Relaxed structures: P63/mmc Sr(10-10) on P4/mbm Nb3Si2(100)

3 cells of Sr(10-10) on 4 of Nb3Si2(100), with [0001] along [001]; the film is strained by +4.8% and −1.5% in the plane and −1.9% along its normal. The learned potential PET-MAD placed the film on the substrate, for up to three pairs of terminations. DFT then relaxed up to 6 Å on each side of the interface, with the rest of the substrate held and the rest of the film rigid, and the same atoms of each slab alone.

The interface (Nb48Si32Sr24), relaxed in r2SCAN+rVV10:
104
Lattice="6.9948 0 0 0 13.4395 0 0 0 40.32" pbc="T T F"
Si 0.002 2.486 7.23
Si 3.499 2.486 7.23
Si 0.002 9.206 7.23
Si 3.499 9.206 7.23
Nb 1.75 4.305 7.784
Nb 5.248 4.305 7.784
Nb 1.75 11.025 7.784
Nb 5.248 11.025 7.784
Nb 1.748 1.18 8.677
Nb 5.246 1.18 8.677
Nb 1.748 7.9 8.677
Nb 5.246 7.9 8.677
Si 0.002 5.9 8.798
Si 3.499 5.9 8.798
Si 0.002 12.62 8.798
Si 3.499 12.62 8.798
Nb 0.002 3.363 9.788
Nb 3.499 3.363 9.788
Nb 0.002 10.083 9.788
Nb 3.499 10.083 9.788
Si 3.496 0.83 10.601
Si 6.994 0.83 10.601
Si 3.496 7.55 10.601
Si 6.994 7.55 10.601
Nb 1.748 5.587 10.955
Nb 5.246 5.587 10.955
Nb 1.748 12.307 10.955
Nb 5.246 12.307 10.955
Nb 1.748 2.194 11.985
Nb 5.246 2.194 11.985
Nb 1.748 8.914 11.985
Nb 5.246 8.914 11.985
Si 0 4.215 12.264
Si 3.497 4.215 12.264
Si 0 10.934 12.264
Si 3.497 10.934 12.264
Nb 0 0 13.119
Nb 3.497 0 13.119
Nb 0 6.72 13.119
Nb 3.497 6.72 13.119
Si 0 2.505 13.974
Si 3.497 2.505 13.974
Si 0 9.225 13.974
Si 3.497 9.225 13.974
Nb 1.749 4.514 14.273
Nb 5.246 4.514 14.273
Nb 1.749 11.233 14.273
Nb 5.246 11.233 14.273
Nb 1.749 1.134 15.304
Nb 5.246 1.142 15.295
Nb 5.246 7.844 15.292
Nb 1.749 7.852 15.275
Si 3.5 5.855 15.634
Si 6.992 5.855 15.634
Si 0.007 12.585 15.633
Si 3.491 12.585 15.633
Nb 3.512 3.376 16.54
Nb 6.981 3.376 16.54
Nb 0.019 10.097 16.515
Nb 3.479 10.097 16.515
Si 3.554 0.85 17.317
Si 6.94 0.851 17.317
Si 0.059 7.572 17.291
Si 3.439 7.572 17.292
Nb 1.749 5.569 17.59
Nb 5.247 12.288 17.576
Nb 5.246 5.582 17.716
Nb 1.749 12.306 17.715
Nb 1.749 2.26 18.435
Nb 5.246 8.973 18.417
Nb 1.749 9.002 18.548
Nb 5.246 2.266 18.597
Si 0.074 4.24 19.235
Si 3.424 4.24 19.235
Si 3.613 10.945 19.184
Si 6.88 10.946 19.186
Nb 0.307 0.061 19.738
Nb 3.196 0.06 19.738
Nb 3.851 6.846 19.719
Nb 6.641 6.844 19.717
Sr 1.752 10.88 21.604
Sr 1.749 2.428 21.719
Sr 5.245 4.279 21.852
Sr 1.744 6.283 21.908
Sr 5.253 9.093 21.964
Sr 5.257 13.265 22.351
Sr 1.785 13.282 24.811
Sr 1.793 8.831 25.067
Sr 1.796 4.285 25.23
Sr 5.29 2.086 25.927
Sr 5.29 6.565 25.927
Sr 5.29 11.045 25.927
Sr 1.791 2.087 28.464
Sr 1.791 6.567 28.464
Sr 1.791 11.047 28.464
Sr 5.287 4.324 29.532
Sr 5.287 8.804 29.532
Sr 5.287 13.284 29.532
Sr 1.795 4.316 32.051
Sr 1.795 8.796 32.051
Sr 1.795 13.275 32.051
Sr 5.288 2.077 33.063
Sr 5.288 6.557 33.063
Sr 5.288 11.037 33.063

The strained slab of P63/mmc Sr(10-10) alone (Sr24), relaxed in r2SCAN+rVV10:
24
Lattice="6.9948 0 0 0 13.4395 0 0 0 25.6" pbc="T T F"
Sr 1.809 6.631 6.948
Sr 1.806 11.109 6.945
Sr 1.804 2.144 6.953
Sr 5.304 4.383 7.935
Sr 5.307 8.863 7.936
Sr 5.306 13.345 7.941
Sr 1.806 4.397 10.472
Sr 1.807 8.874 10.473
Sr 1.808 13.354 10.476
Sr 5.305 2.156 11.518
Sr 5.305 6.636 11.518
Sr 5.305 11.115 11.518
Sr 1.806 2.157 14.056
Sr 1.806 6.637 14.056
Sr 1.806 11.117 14.056
Sr 5.302 4.394 15.123
Sr 5.302 8.874 15.123
Sr 5.302 13.354 15.123
Sr 1.81 4.386 17.642
Sr 1.81 8.866 17.642
Sr 1.81 13.345 17.642
Sr 5.303 2.147 18.655
Sr 5.303 6.627 18.655
Sr 5.303 11.106 18.655

The interface (Nb48Si32Sr24), relaxed in r2SCAN+rVV10:
104
Lattice="6.9948 0 0 0 13.4395 0 0 0 40.32" pbc="T T F"
Nb -0.001 6.678 7.263
Nb 3.497 6.678 7.263
Nb -0.001 13.398 7.263
Nb 3.497 13.398 7.263
Si 0.001 2.564 7.699
Si 3.498 2.564 7.699
Si 0.001 9.284 7.699
Si 3.498 9.284 7.699
Nb 1.75 4.481 8.355
Nb 5.248 4.481 8.355
Nb 1.75 11.201 8.355
Nb 5.248 11.201 8.355
Nb 1.749 1.118 9.135
Nb 5.247 1.118 9.135
Nb 1.749 7.837 9.135
Nb 5.247 7.837 9.135
Si 0.001 5.838 9.614
Si 3.499 5.838 9.614
Si 0.001 12.557 9.614
Si 3.499 12.557 9.614
Nb 3.496 3.339 10.359
Nb 6.993 3.339 10.359
Nb 3.496 10.059 10.359
Nb 6.993 10.059 10.359
Si 0 0.865 11.224
Si 3.498 0.865 11.224
Si 0 7.585 11.224
Si 3.498 7.585 11.224
Nb 1.749 5.6 11.578
Nb 5.246 5.6 11.578
Nb 1.749 12.319 11.578
Nb 5.246 12.319 11.578
Nb 1.749 2.206 12.576
Nb 5.246 2.206 12.576
Nb 1.749 8.926 12.576
Nb 5.246 8.926 12.576
Si 0 4.215 12.875
Si 3.497 4.215 12.875
Si 0 10.934 12.875
Si 3.497 10.934 12.875
Nb 0 0 13.73
Nb 3.497 0 13.73
Nb 0 6.72 13.73
Nb 3.497 6.72 13.73
Si 0.002 2.512 14.605
Si 3.495 2.512 14.605
Si 3.499 9.231 14.606
Si 6.993 9.231 14.606
Nb 1.749 4.53 14.868
Nb 5.246 4.534 14.862
Nb 1.748 11.252 14.861
Nb 5.246 11.25 14.867
Nb 1.749 1.117 15.901
Nb 5.246 1.12 15.896
Nb 1.748 7.837 15.898
Nb 5.246 7.838 15.905
Si 3.508 5.886 16.247
Si 6.984 5.886 16.247
Si 0.01 12.606 16.245
Si 3.487 12.606 16.245
Nb 3.514 3.353 17.124
Nb 6.978 3.353 17.123
Nb 0.008 10.076 17.123
Nb 3.488 10.076 17.123
Si 3.528 0.735 18.128
Si 6.964 0.735 18.129
Nb 1.749 5.473 18.086
Si 0.041 7.46 18.128
Si 3.456 7.46 18.127
Nb 1.749 12.236 18.145
Nb 5.245 12.217 18.088
Nb 5.245 5.522 18.154
Nb 1.749 2.326 18.969
Nb 5.245 9.034 18.981
Nb 1.748 9.141 19.048
Nb 5.245 2.4 19.05
Si 3.59 10.94 19.745
Si 6.901 10.942 19.743
Si 0.047 4.221 19.755
Si 3.451 4.22 19.759
Sr 1.757 6.665 21.233
Sr 5.237 13.403 21.373
Sr 1.738 2.63 21.993
Sr 1.742 11.574 22.038
Sr 5.255 4.754 22.249
Sr 5.268 9.355 22.174
Sr 1.867 9.065 25.061
Sr 1.899 0.285 25.223
Sr 1.864 4.824 25.156
Sr 5.377 2.491 25.981
Sr 5.377 6.971 25.981
Sr 5.377 11.451 25.981
Sr 1.878 2.493 28.519
Sr 1.878 6.973 28.519
Sr 1.878 11.453 28.519
Sr 5.374 0.25 29.587
Sr 5.374 4.73 29.587
Sr 5.374 9.21 29.587
Sr 1.882 0.242 32.105
Sr 1.882 4.721 32.105
Sr 1.882 9.201 32.105
Sr 5.375 2.483 33.118
Sr 5.375 6.963 33.118
Sr 5.375 11.442 33.118

The interface (Nb48Si32Sr24), relaxed in r2SCAN+rVV10:
104
Lattice="6.9948 0 0 0 13.4395 0 0 0 40.32" pbc="T T F"
Nb 1.748 1.27 7.429
Nb 5.245 1.27 7.429
Nb 1.748 7.99 7.429
Nb 5.245 7.99 7.429
Si 3.496 5.93 7.469
Si 6.993 5.93 7.469
Si 3.496 12.65 7.469
Si 6.993 12.65 7.469
Nb 3.496 3.372 8.33
Nb 6.993 3.372 8.33
Nb 3.496 10.092 8.33
Nb 6.993 10.092 8.33
Si 3.496 0.862 9.232
Si 6.994 0.862 9.232
Si 3.496 7.582 9.232
Si 6.994 7.582 9.232
Nb 1.749 5.603 9.56
Nb 5.246 5.603 9.56
Nb 1.749 12.323 9.56
Nb 5.246 12.323 9.56
Nb 1.748 2.197 10.577
Nb 5.245 2.197 10.577
Nb 1.748 8.917 10.577
Nb 5.245 8.917 10.577
Si 3.496 4.182 10.834
Si 6.994 4.182 10.834
Si 3.496 10.902 10.834
Si 6.994 10.902 10.834
Nb 3.495 6.71 11.71
Nb 6.993 6.71 11.71
Nb 3.495 13.43 11.71
Nb 6.993 13.43 11.71
Si 0 2.505 12.551
Si 3.497 2.505 12.551
Si 0 9.225 12.551
Si 3.497 9.225 12.551
Nb 1.749 4.514 12.85
Nb 5.246 4.514 12.85
Nb 1.749 11.233 12.85
Nb 5.246 11.233 12.85
Nb 1.749 1.154 13.902
Nb 5.246 1.154 13.902
Nb 1.749 7.874 13.902
Nb 5.246 7.874 13.902
Si 0 5.865 14.201
Si 3.497 5.865 14.201
Si 0 12.584 14.201
Si 3.497 12.584 14.201
Nb 3.503 3.337 15.061
Nb 6.99 3.338 15.065
Nb 0.003 10.059 15.068
Nb 3.494 10.059 15.067
Si 3.515 0.819 15.946
Si 6.978 0.817 15.947
Si 0.01 7.544 15.942
Si 3.488 7.545 15.938
Nb 1.749 5.553 16.194
Nb 5.249 5.551 16.177
Nb 1.749 12.272 16.178
Nb 5.247 12.264 16.196
Nb 1.747 2.229 17.172
Nb 5.246 8.938 17.211
Nb 5.248 2.221 17.282
Nb 1.75 8.934 17.283
Si 0.002 4.202 17.548
Si 3.502 4.197 17.533
Si 0.009 10.918 17.546
Si 3.49 10.916 17.542
Nb 0.058 0.006 18.487
Nb 3.438 0.008 18.483
Nb 3.527 6.725 18.459
Nb 6.971 6.719 18.471
Nb 5.237 4.575 19.334
Nb 1.77 4.758 19.285
Nb 1.754 11.314 19.341
Nb 5.243 11.471 19.267
Si 3.293 2.549 19.367
Si 0.189 2.553 19.381
Si 3.638 9.27 19.4
Si 6.859 9.27 19.396
Sr 5.213 1.367 21.337
Sr 5.221 6.881 21.466
Sr 1.744 8.155 21.563
Sr 1.715 13.386 21.852
Sr 5.334 10.674 22.148
Sr 1.463 3.961 22.271
Sr 4.894 4.028 24.745
Sr 4.872 13.121 25.114
Sr 4.847 8.409 25.167
Sr 1.364 1.795 25.889
Sr 1.364 6.275 25.889
Sr 1.364 10.754 25.889
Sr 4.86 1.796 28.427
Sr 4.86 6.276 28.427
Sr 4.86 10.756 28.427
Sr 1.361 4.033 29.494
Sr 1.361 8.513 29.494
Sr 1.361 12.993 29.494
Sr 4.863 4.025 32.013
Sr 4.863 8.505 32.013
Sr 4.863 12.984 32.013
Sr 1.362 1.786 33.026
Sr 1.362 6.266 33.026
Sr 1.362 10.746 33.026
